Relaxed structures from a DFT study of SiHI3 adsorbed on Si-terminated Mo3Si(110)

They can include metastable forms and reference structures, such as a clean host or a free molecule. Learned potentials proposed many of the starting structures, and made any amorphous part.

A slab (HI3Mo48Si25), relaxed in rev-vdW-DF2 with the first 32 atoms held:
77
Lattice="11.9807 0 0 -3.9936 11.2955 0 0 0 22.5" pbc="T T F"
Si 5.99 0 6
Si 9.984 1.412 6
Si 1.997 2.824 6
Si 5.99 4.236 6
Si -1.997 5.648 6
Si 1.997 7.06 6
Si 5.99 8.472 6
Si -1.997 9.884 6
Mo 0.499 0.706 6.865
Mo 3.494 0.706 6.865
Mo -0.499 3.53 6.865
Mo 8.486 3.53 6.865
Mo 4.493 6.354 6.865
Mo 7.488 6.354 6.865
Mo 0.499 9.178 6.865
Mo 3.494 9.178 6.865
Mo 7.987 0.706 7.729
Mo 5.99 2.118 7.729
Mo 3.994 3.53 7.729
Mo 1.997 4.942 7.729
Mo 0 6.354 7.729
Mo -1.997 7.766 7.729
Mo 7.987 9.178 7.729
Mo 5.99 10.589 7.729
Mo 1.498 2.118 8.594
Mo 10.483 2.118 8.594
Mo 6.489 4.942 8.594
Mo 9.485 4.942 8.594
Mo 2.496 7.766 8.594
Mo 5.491 7.766 8.594
Mo -1.498 10.589 8.594
Mo 1.498 10.589 8.594
Si 3.984 1.398 9.436
Si 7.997 2.837 9.436
Si -0.013 4.229 9.432
Si 4.003 5.661 9.435
Si -0.006 8.48 9.447
Si 3.991 9.869 9.432
Si -3.983 11.293 9.447
Si 7.99 7.063 9.455
Mo 9.438 0.61 10.305
Mo 6.544 0.794 10.314
Mo 5.433 3.447 10.316
Mo 2.561 3.61 10.314
Mo 1.422 6.277 10.305
Mo -1.461 6.45 10.31
Mo 6.568 9.245 10.31
Mo -2.549 9.103 10.363
Mo 0.003 2.122 11.135
Mo 9.979 3.533 11.149
Mo 3.998 7.761 11.148
Mo 2 9.181 11.138
Mo 2.001 0.712 11.164
Mo 7.983 4.937 11.168
Mo 5.988 6.348 11.167
Mo 0.005 10.595 11.163
Mo 4.448 2.054 12.103
Mo 7.517 2.173 12.112
Mo 0.448 4.852 12.068
Mo 3.538 4.987 12.112
Mo 4.427 10.511 12.067
Mo 8.386 7.626 12.196
Mo -0.358 7.889 12.16
Mo 7.559 10.761 12.161
Si 6.035 0.054 12.691
Si 9.901 1.378 12.655
Si 2.033 2.882 12.69
Si 5.946 4.172 12.695
Si -1.906 5.72 12.665
Si 1.994 6.968 12.655
Si 6.027 8.581 12.664
Si -2.018 9.849 12.764
I 11.681 0.029 14.983
I 0.122 8.168 14.987
I 8.247 7.441 15.166
Si -2.232 9.537 15.175
H -2.018 9.837 16.636

A slab (HI3Mo48Si25), relaxed in rev-vdW-DF2 with the first 32 atoms held:
77
Lattice="11.9807 0 0 -3.9936 11.2955 0 0 0 22.5" pbc="T T F"
Si 5.99 0 6
Si 9.984 1.412 6
Si 1.997 2.824 6
Si 5.99 4.236 6
Si -1.997 5.648 6
Si 1.997 7.06 6
Si 5.99 8.472 6
Si -1.997 9.884 6
Mo 0.499 0.706 6.865
Mo 3.494 0.706 6.865
Mo -0.499 3.53 6.865
Mo 8.486 3.53 6.865
Mo 4.493 6.354 6.865
Mo 7.488 6.354 6.865
Mo 0.499 9.178 6.865
Mo 3.494 9.178 6.865
Mo 7.987 0.706 7.729
Mo 5.99 2.118 7.729
Mo 3.994 3.53 7.729
Mo 1.997 4.942 7.729
Mo 0 6.354 7.729
Mo -1.997 7.766 7.729
Mo 7.987 9.178 7.729
Mo 5.99 10.589 7.729
Mo 1.498 2.118 8.594
Mo 10.483 2.118 8.594
Mo 6.489 4.942 8.594
Mo 9.485 4.942 8.594
Mo 2.496 7.766 8.594
Mo 5.491 7.766 8.594
Mo -1.498 10.589 8.594
Mo 1.498 10.589 8.594
Si 3.993 1.411 9.443
Si 7.994 2.84 9.441
Si -0.01 4.224 9.437
Si 4.007 5.66 9.441
Si 7.982 7.052 9.448
Si -0.002 8.471 9.445
Si 3.986 9.87 9.437
Si -3.994 11.294 9.445
Mo 9.434 0.613 10.308
Mo 6.533 0.8 10.307
Mo 5.428 3.44 10.327
Mo 2.571 3.602 10.307
Mo 1.427 6.275 10.308
Mo -1.439 6.437 10.316
Mo -2.542 9.113 10.342
Mo 6.549 9.26 10.316
Mo 2 0.709 11.144
Mo -0.004 2.111 11.14
Mo 1.992 9.171 11.139
Mo 0.003 10.593 11.144
Mo 9.982 3.537 11.155
Mo 7.982 4.936 11.165
Mo 5.987 6.346 11.165
Mo 4.001 7.766 11.155
Mo 7.529 2.181 12.096
Mo 0.443 4.869 12.081
Mo 3.54 5.001 12.095
Mo 8.432 7.689 12.065
Mo 4.444 10.512 12.08
Mo 4.395 1.979 12.187
Mo -0.385 7.892 12.174
Mo 7.569 10.739 12.174
Si 6.059 0.04 12.662
Si 9.908 1.372 12.664
Si 2.012 2.902 12.662
Si 5.922 4.139 12.699
Si -1.942 5.737 12.688
Si 1.984 6.974 12.663
Si 6.056 8.552 12.687
Si -2.008 9.868 12.776
I 11.771 0.044 15.008
I 0.112 8.29 15.009
I 3.927 1.316 15.113
Si -1.574 10.48 15.077
H -1.67 10.346 16.569
